Relaxed surfaces of KC2PO4N4H6 (Fdd2)

Miller indices refer to the conventional cell with roughly a = 10.4 Å, b = 12.9 Å, c = 11.5 Å. A slab's termination, or an adsorbate's site, needn't be the most stable one. Unless it was free, the lattice is the bulk crystal's, which may come from another functional.

A (111) slab (8 C, 24 H, 4 K, 16 N, 16 O and 4 P atoms), relaxed in r2SCAN with the first 24 atoms held:
72
Lattice="7.586 0 0 -3.5699 7.3654 0 0 0 28.0576" pbc="T T F"
C 1.267 6.881 12.13
N 4.467 0.801 12.164
N 1.204 1.157 12.262
C -2.526 7.165 12.3
N -0.747 4.285 12.496
H 0.261 4.311 12.558
H -1.279 5.052 12.899
H 4.484 1.268 13.067
H 1.403 1.558 13.182
O 1.451 6.225 13.185
O -2.342 6.543 13.376
K 3.362 4.242 13.782
H 2.514 7.349 14.276
H 0.038 0.634 14.769
N 6.616 0.701 14.762
O 4.778 2.02 14.779
C 6.008 1.871 14.988
O 1.566 2.061 14.972
K -0.431 6.952 15.406
N -0.84 2.912 15.478
H -1.411 3.733 15.697
P 0.805 3.003 15.85
O 1.118 4.466 15.859
O 4.911 5.014 16.188
H -0.331 3.582 7.759
H 0.984 4.756 7.822
N 0.003 4.518 7.901
C -0.827 5.418 8.463
O -2.032 5.21 8.629
O 2.242 5.969 8.571
N -0.248 6.628 8.822
K 3.607 3.501 9.037
H -0.928 7.325 9.118
P 1.348 6.887 9.323
O 5.082 1.007 9.405
O 1.47 1.618 9.721
H 6.436 2.039 10.233
H -2.874 7.022 10.288
N -0.591 2.636 10.855
N 1.422 6.28 10.929
P 1.066 2.273 10.99
H 1.637 5.286 11.017
H 4.741 5.524 11.158
N -2.875 6.538 11.176
H 4.48 1.349 11.313
O 4.995 3.594 11.404
O 1.782 3.478 11.521
C -1.353 3.516 11.578
H 4.293 3.059 16.7
H 2.363 5.52 16.718
N 0.956 2.358 17.422
N 2.934 6.065 17.378
H 1.112 1.352 17.467
P 4.572 5.671 17.477
H 4.323 1.562 17.561
N 4.244 2.573 17.586
H 0.552 4.812 17.874
O 0.974 7.066 17.903
O -2.259 6.86 17.987
C 2.206 6.944 18.116
C 0.81 2.926 18.653
C 4.547 3.172 18.742
N 0.47 4.233 18.7
N 4.684 4.538 18.742
N 6.381 0.275 19.101
H 7.387 0.367 19.075
H 5.87 1.084 19.452
H 0.587 4.665 19.598
O 0.967 2.258 19.692
H 4.893 4.889 19.663
K 2.893 0.569 19.818
O 4.684 2.537 19.81

A (110) slab (12 C, 36 H, 6 K, 24 N, 24 O and 6 P atoms), relaxed in r2SCAN:
108
Lattice="8.1849 0 0 0 11.0393 0 0 0 30.1327" pbc="T T F"
H 4.168 2.276 7.567
O 6.438 3.133 8.088
N 4.556 1.9 8.413
C 5.831 2.263 8.699
H 4.192 1.045 8.808
H 2.486 4.66 9.275
H 7.592 4.211 9.604
N 6.434 1.587 9.758
H 7.388 1.921 9.914
H 6.304 5.311 9.921
O 4.392 5.994 9.899
O 0.929 2.658 10.129
N 2.709 4.492 10.244
N 7.219 4.956 10.181
O 4.541 10.988 10.472
C 3.811 5.209 10.668
P 5.752 0.664 10.981
P 1.65 3.498 11.123
K 1.843 0.175 11.187
K 5.328 8.277 11.179
C 7.607 5.145 11.448
O 6.889 10.922 11.579
N 0.564 4.539 11.897
N 4.213 5.031 11.939
H 0.53 8.126 11.876
H 4.163 2.011 12.072
O 2.882 8.782 12.101
N 5.144 1.74 12.159
O 2.42 2.847 12.232
H 5.145 5.378 12.152
O 6.964 5.894 12.23
H 3.859 4.253 12.48
N 0.964 7.747 12.697
C 2.278 7.983 12.845
H 7.56 1.481 12.914
H 0.802 4.807 12.854
C 5.727 2.331 13.245
H 0.497 6.983 13.164
H 7.224 10.3 13.243
N 7.042 2.171 13.437
H 4.258 9.844 13.667
O 1.114 0.334 13.788
N 2.937 7.337 13.855
H 3.916 7.618 13.945
O 5.038 3.029 14.03
O 5.669 8.319 14.018
H 2.911 10.878 14.033
N 7.489 10.067 14.207
H 7.415 2.483 14.33
N 3.847 10.55 14.258
O 1.152 5.576 14.557
C 0.456 10.681 14.604
K 2.351 2.806 15.066
K 6.444 5.465 15.066
P 2.351 6.31 15.066
P 6.444 9.057 15.066
C 4.246 10.681 15.529
O 3.55 5.576 15.576
H 5.473 2.483 15.803
N 5.399 10.067 15.926
N 0.856 10.55 15.874
O 7.85 3.029 16.102
O 7.218 8.319 16.115
H 1.792 10.878 16.1
H 0.787 7.618 16.188
O 3.588 0.334 16.344
N 1.766 7.337 16.277
H 0.445 9.844 16.466
N 5.845 2.171 16.696
C 7.161 2.331 16.888
H 5.664 10.3 16.89
H 4.206 6.983 16.969
H 5.327 1.481 17.219
H 3.901 4.807 17.279
C 2.425 7.983 17.287
N 3.739 7.747 17.436
H 0.843 4.253 17.652
O 2.283 2.847 17.901
O 5.924 5.894 17.902
N 7.744 1.74 17.974
H 7.743 5.378 17.981
O 1.821 8.782 18.032
H 0.539 2.011 18.06
N 4.138 4.539 18.235
N 0.49 5.031 18.193
H 4.172 8.126 18.257
O 5.999 10.922 18.553
C 5.281 5.145 18.685
K 2.859 0.175 18.946
P 3.052 3.498 19.01
K 7.56 8.277 18.953
P 7.136 0.664 19.152
C 0.891 5.209 19.465
O 0.161 10.988 19.661
N 1.993 4.492 19.888
O 3.774 2.658 20.004
N 5.668 4.956 19.952
H 5.5 1.921 20.219
H 6.584 5.311 20.211
O 0.311 5.994 20.234
N 6.454 1.587 20.374
H 5.295 4.211 20.529
H 2.216 4.66 20.858
H 0.51 1.045 21.325
C 7.056 2.263 21.433
N 0.147 1.9 21.72
O 6.449 3.133 22.045
H 0.535 2.276 22.565

A (113) slab (16 C, 48 H, 8 K, 32 N, 32 O and 8 P atoms), relaxed in r2SCAN with the first 73 atoms held:
144
Lattice="8.1849 0 0 1.7412 13.2542 0 0 0 30.9368" pbc="T T F"
C 4.072 3.535 12.142
P 8.185 6.052 12.234
O 6.221 11.045 12.172
H 5.987 7.643 12.34
K 3.309 10.539 12.385
H 8.963 8.22 12.633
O 8.581 10.047 12.629
H 5.803 2.687 12.74
N 1.052 7.248 12.798
H 5.604 12.886 12.974
O 3.401 3.123 13.12
P 7.401 10.853 13.071
K 0.784 2.086 13.222
N 5.571 7.4 13.227
N 4.362 0.4 13.398
H 3.95 1.328 13.362
H 4.648 7.766 13.449
H 2.198 5.093 13.508
N 7.133 5.697 13.508
C 2.204 7.139 13.526
N 8.037 12.361 13.492
C 5.68 0.321 13.614
O 2.843 8.173 13.843
H 9.024 12.388 13.759
O 6.351 1.332 13.941
N 2.614 5.923 13.903
C 5.981 6.32 13.902
H 7.407 4.937 14.137
H 3.537 5.852 14.326
H 9.199 9.452 14.547
N 6.765 10.187 14.487
O 2.544 12.653 14.471
H 5.778 10.371 14.683
O 5.342 5.884 14.891
O 4.073 10.738 15.348
N 8.699 9.271 15.405
O 7.789 3.741 15.517
C 7.381 9.486 15.487
P 3.309 12.002 15.58
H 7.554 0.339 15.685
K 4.876 3.235 15.731
H 2.345 0.917 15.978
O 1.964 2.743 15.974
H 9.112 8.637 16.085
N 4.36 13.199 16.143
H 7.171 5.582 16.319
P 0.784 3.549 16.416
O 6.71 9.074 16.466
N 7.138 0.096 16.573
K 4.092 8.036 16.567
N 7.671 6.35 16.743
H 7.258 7.279 16.707
H 6.216 0.462 16.794
N 1.42 5.057 16.837
H 5.507 11.043 16.853
N 2.257 11.647 16.854
C 5.512 13.09 16.872
C 8.989 6.272 16.959
H 2.407 5.085 17.105
O 4.41 0.869 17.188
N 5.923 11.874 17.249
C 9.29 12.27 17.247
O 1.475 7.282 17.286
H 2.531 10.888 17.482
H 6.845 11.802 17.671
N 8.333 2.883 17.833
O 4.112 5.349 17.816
H 2.581 2.148 17.892
H 7.345 3.068 18.029
O 8.651 11.835 18.237
O 5.641 3.434 18.694
N 2.081 1.968 18.751
C 0.763 2.182 18.833
O 4.092 0.323 7.686
H 2.655 1.228 8.643
P 6.606 13.078 8.837
O 2.805 5.06 8.853
H 2.497 6.908 8.887
O 7.412 11.816 8.881
H 5.6 2.053 9.05
H 2.497 8.652 9.07
N 5.905 1.113 9.293
O 5.269 4.176 9.312
K 8.121 4.504 9.29
N 2.76 7.743 9.408
N 2.204 1.203 9.555
H 1.292 1.608 9.724
P 4.022 4.898 9.697
C 7.043 1.084 10.041
C 3.961 7.691 10.033
K 6.995 9.495 10.036
H 8.801 12.332 10.033
N 4.566 6.472 10.123
N 5.535 12.89 10.155
O 7.663 2.144 10.324
C 2.628 0.279 10.427
O 4.497 8.713 10.51
N 9.219 13.146 10.474
H 5.481 6.507 10.567
H 5.823 12.245 10.888
H 1.963 13.125 10.891
N 3.449 4.231 11.146
O 7.414 6.709 11.125
H 5.846 3.434 11.154
H 2.466 4.409 11.355
O 3.727 13.252 11.478
N 5.39 3.312 12.049
O 0.75 4.784 11.987
P 4.876 4.706 18.936
K 8.249 9.058 18.904
O 2.878 9.697 19.007
H 2.692 6.323 19.098
O 5.269 8.692 19.132
H 5.643 6.876 19.263
H 2.514 1.37 19.451
N 5.923 5.913 19.468
K 5.728 0.907 19.647
O 8.261 1.743 19.78
P 4.159 9.476 19.761
H 2.463 11.595 19.839
N 2.283 6.081 19.987
N 4.872 10.985 20.09
H 0.868 0.047 20.202
N 3.827 4.344 20.199
C 7.087 5.859 20.196
H 1.366 6.449 20.22
H 5.87 10.98 20.216
C 4.345 12.244 20.241
N 3.01 12.365 20.196
H 7.117 3.826 20.287
O 7.706 6.927 20.419
O 5.11 13.214 20.406
N 7.514 4.678 20.649
C 2.649 4.95 20.621
H 4.016 3.521 20.75
H 8.424 4.625 21.117
N 3.735 8.831 21.246
H 6.206 8.151 21.311
O 2.004 4.449 21.541
H 2.757 8.833 21.488
N 5.881 8.611 22.152
C 4.531 8.68 22.392
H 6.402 8.363 22.979
O 4.033 8.657 23.497

A (011) slab (12 C, 36 H, 6 K, 24 N, 24 O and 6 P atoms), relaxed in r2SCAN with the first 44 atoms held:
108
Lattice="8.3892 0 0 0 10.408 0 0 0 28.8628" pbc="T T F"
O 6.753 0.327 11.937
O 2.559 2.275 11.937
H 0.574 2.917 12.189
H 4.769 10.093 12.189
H 7.656 4.038 12.453
H 3.461 8.972 12.453
N 0.151 3.637 12.756
H 8.018 6.37 12.77
H 3.823 6.64 12.77
N 4.346 9.373 12.756
P 7.217 0 13.321
P 3.022 2.602 13.321
O 4.456 2.929 13.594
C 0.887 4.351 13.616
C 5.081 8.659 13.616
O 0.262 10.081 13.594
H 1.777 0.714 13.913
H 5.972 1.888 13.913
N 2.155 3.929 13.905
N 6.349 9.081 13.905
O 0.429 5.381 14.17
O 4.624 7.629 14.17
N 2.56 1.275 14.259
N 6.755 1.327 14.259
H 2.602 4.49 14.634
H 6.797 8.52 14.634
K 5.897 5.204 14.831
K 1.703 7.806 14.831
C 3.017 0.853 15.477
C 7.211 1.749 15.477
H 0.278 0.315 15.595
H 4.473 2.287 15.595
O 6.723 2.779 16.004
O 2.529 10.231 16.004
N 8.162 1.035 16.09
N 3.967 1.567 16.09
O 3.122 5.531 16.093
O 7.316 7.479 16.093
H 1.137 4.889 16.345
H 5.332 8.121 16.345
H 8.219 3.768 16.61
H 4.024 9.242 16.61
H 4.386 1.166 16.926
H 0.191 1.436 16.926
H 0.344 4.916 7.762
O 2.159 5.573 7.801
O 6.354 7.437 7.801
H 4.539 8.094 7.762
H 7.21 4.063 7.94
H 3.016 8.947 7.94
N 8.137 4.264 8.266
N 3.942 8.746 8.266
P 2.516 5.192 9.177
P 6.711 7.818 9.177
C 0.26 3.557 9.281
C 4.455 9.453 9.281
O 3.885 4.797 9.648
O 8.08 8.213 9.648
N 1.541 3.88 9.662
N 5.736 9.13 9.662
H 5.44 5.917 9.77
H 1.246 7.093 9.77
O 8.027 2.647 9.877
O 3.832 10.363 9.877
N 2 6.518 10.155
N 6.195 6.492 10.155
H 1.892 3.321 10.433
H 6.086 9.689 10.433
K 1.069 0.014 10.475
K 5.263 2.588 10.475
C 6.627 6.079 11.368
C 2.433 6.931 11.368
H 3.874 5.503 11.451
H 8.068 7.507 11.451
O 6.171 5.036 11.92
O 1.976 7.974 11.92
N 3.353 6.179 12.003
N 7.548 6.831 12.003
N 0.699 4.185 16.94
N 4.894 8.825 16.94
P 3.563 5.237 17.484
P 7.757 7.773 17.484
C 1.42 3.469 17.805
O 4.979 4.889 17.822
O 0.784 8.121 17.822
C 5.615 9.541 17.805
H 6.484 5.911 18.037
H 2.29 7.099 18.037
N 2.682 3.913 18.099
N 6.876 9.097 18.099
O 5.173 0.167 18.371
O 0.978 2.435 18.371
N 7.274 6.446 18.406
N 3.08 6.564 18.406
K 6.521 2.81 18.648
K 2.326 10.2 18.648
H 3.143 3.342 18.788
H 7.337 9.668 18.788
C 7.668 5.988 19.638
C 3.474 7.022 19.638
H 5.014 5.664 19.811
H 0.82 7.346 19.811
O 7.141 4.976 20.127
O 2.947 8.034 20.127
N 4.413 6.311 20.305
N 0.218 6.699 20.305
H 0.603 6.248 21.115
H 4.797 6.762 21.115
